Relaxed crystal structures

Sm2WC2 (P42/mnm), relaxed in r2SCAN:
{"group": "P4_2/mnm", "cell": {"a": 5.783, "c": 10.164}, "sites": [["Sm", "8j", 0.1975, 0.1975, 0.3433], ["W", "4f", 0.1775, 0.1775, 0], ["C", "4e", 0, 0, 0.1457], ["C", "4c", 0, 0.5, 0]]}

Sm2ReBC (Pnma), relaxed in r2SCAN:
{"group": "Pnma", "cell": {"a": 6.858, "b": 5.305, "c": 10.183}, "sites": [["Sm", "4c", 0.8203, 0.25, 0.0483], ["Sm", "4c", 0.4694, 0.25, 0.7864], ["Re", "4c", 0.2755, 0.25, 0.1345], ["B", "4c", 0.0452, 0.25, 0.2605], ["C", "4c", 0.188, 0.25, 0.9587]]}

Sm6Os5Be7 (P63/mcm), relaxed in r2SCAN:
{"group": "P6_3/mcm", "cell": {"a": 9.101, "c": 8.329}, "sites": [["Sm", "12k", 0.6662, 0, 0.0551], ["Os", "4d", "1/3", "2/3", 0], ["Os", "6g", 0.1672, 0, 0.25], ["Be", "2b", 0, 0, 0], ["Be", "12j", 0.4844, 0.6803, 0.25]]}

Sm2IrB3 (P6/mmm), relaxed in r2SCAN:
{"group": "P6/mmm", "cell": {"a": 7.19, "c": 4.013}, "sites": [["Sm", "1a", 0, 0, 0], ["Sm", "3f", 0.5, 0, 0], ["Ir", "2d", "1/3", "2/3", 0.5], ["B", "6m", 0.1483, 0.2966, 0.5]]}

Sm3BCN4 (Imm2), relaxed in r2SCAN:
{"group": "Imm2", "cell": {"a": 3.484, "b": 10.631, "c": 6.105}, "sites": [["Sm", "2b", 0, 0.5, 0], ["Sm", "4d", 0, 0.2944, 0.5071], ["B", "2a", 0, 0, 0.1367], ["C", "2a", 0, 0, 0.8699], ["N", "4d", 0, 0.1203, 0.2546], ["N", "4d", 0, 0.114, 0.7535]]}

Sm2TaC2N (P-3m1), relaxed in r2SCAN:
{"group": "P-3m1", "cell": {"a": 3.405, "c": 8.668}, "sites": [["Ta", "1a", 0, 0, 0], ["C", "2d", "1/3", "2/3", 0.1362], ["Sm", "2d", "1/3", "2/3", 0.672], ["N", "1b", 0, 0, 0.5]]}

SmN (Fm-3m), no spin, relaxed in r2SCAN:
{"group": "Fm-3m", "cell": {"a": 5.054}, "sites": [["Sm", "4a", 0, 0, 0], ["N", "4b", 0.5, 0.5, 0.5]]}

Sm3NiAl3Si2 (P-62m), relaxed in r2SCAN:
{"group": "P-62m", "cell": {"a": 6.948, "c": 4.248}, "sites": [["Sm", "3g", 0.5952, 0, 0.5], ["Al", "3f", 0.2303, 0, 0], ["Si", "2c", "1/3", "2/3", 0], ["Ni", "1b", 0, 0, 0.5]]}

Sm4Re3Al5 (Amm2), relaxed in r2SCAN:
{"group": "Amm2", "cell": {"a": 8.78, "b": 5.666, "c": 9.649}, "sites": [["Sm", "4c", 0.1957, 0, 0.333], ["Sm", "4c", 0.3062, 0, 0.6664], ["Re", "4c", 0.237, 0, -0.012], ["Re", "2a", 0, 0, 0.8421], ["Al", "4d", 0, 0.2452, 0.0929], ["Al", "2b", 0.5, 0, 0.1585], ["Al", "4e", 0.5, 0.2368, 0.9183]]}

Sm4Re3Al5 (C2221), relaxed in r2SCAN:
{"group": "C222_1", "cell": {"a": 11.069, "b": 11.124, "c": 7.785}, "sites": [["Sm", "8c", 0.874, 0.3708, 0.3744], ["Sm", "8c", 0.8756, 0.8759, 0.3834], ["Re", "4a", 0.8595, 0, 0], ["Re", "8c", 0.7496, 0.1131, 0.2313], ["Al", "4a", 0.3649, 0, 0], ["Al", "8c", 0.8652, 0.2457, -0.009], ["Al", "4b", 0, 0.1152, 0.25], ["Al", "4b", 0, 0.6228, 0.25]]}

Sm4Re3Al5 (C2), no spin, relaxed in r2SCAN:
{"group": "C2", "cell": {"a": 9.665, "b": 5.514, "c": 9.494, "beta": 108.91}, "sites": [["Sm", "4c", 0.182, 0, 0.5609], ["Sm", "4c", 0.685, 0.0119, 0.0599], ["Re", "2a", 0, 0.0294, 0], ["Re", "4c", -0.0019, 0.2442, 0.233], ["Al", "4c", 0.0009, 0.7464, 0.2454], ["Al", "4c", 0.2494, -0.003, 0.2444], ["Al", "2b", 0, 0.483, 0.5]]}

Sm4Re3Al5 (P21/m), no spin, relaxed in r2SCAN:
{"group": "P2_1/m", "cell": {"a": 5.528, "b": 9.124, "c": 10.981, "beta": 119.94}, "sites": [["Sm", "4f", 0.3304, 0.0658, 0.3301], ["Sm", "4f", 0.3461, 0.0671, 0.8316], ["Re", "2e", 0.856, 0.25, 0.8276], ["Re", "2e", 0.2991, 0.25, 0.0624], ["Re", "2e", 0.8477, 0.25, 0.5997], ["Al", "2e", 0.8111, 0.25, 0.08], ["Al", "2e", 0.8061, 0.25, 0.3257], ["Al", "2e", 0.3459, 0.25, 0.588], ["Al", "2a", 0, 0, 0], ["Al", "2c", 0, 0, 0.5]]}

Sm4Re3Al5 (C2221), relaxed in PBEsol:
{"group": "C222_1", "cell": {"a": 10.969, "b": 11.055, "c": 7.726}, "sites": [["Sm", "8c", 0.8738, 0.3713, 0.3747], ["Sm", "8c", 0.8761, 0.8758, 0.3832], ["Re", "4a", 0.86, 0, 0], ["Re", "8c", 0.7492, 0.1138, 0.2328], ["Al", "4a", 0.3645, 0, 0], ["Al", "8c", 0.8649, 0.2457, -0.0092], ["Al", "4b", 0, 0.1151, 0.25], ["Al", "4b", 0, 0.6231, 0.25]]}

Sm4Re3Al5 (P21), relaxed in r2SCAN:
{"group": "P2_1", "cell": {"a": 8.954, "b": 9.594, "c": 5.569, "beta": 90.13}, "sites": [["Sm", "2a", 0.8109, 0.3258, 0.7474], ["Sm", "2a", 0.1863, 0.333, 0.7505], ["Sm", "2a", 0.3191, 0.6663, 0.7449], ["Sm", "2a", 0.6908, 0.662, 0.7395], ["Re", "2a", 0.7504, 0.9878, 0.7393], ["Re", "2a", 0.9832, 0.8356, 0.7485], ["Re", "2a", 0.5192, 0.9117, 0.5129], ["Al", "2a", 0.2504, -0.0146, 0.7429], ["Al", "2a", -0.0063, 0.0844, 0.0007], ["Al", "2a", -0.005, 0.0868, 0.4993], ["Al", "2a", 0.5035, 0.1646, 0.7342], ["Al", "2a", 0.5076, 0.9166, 0.0118]]}
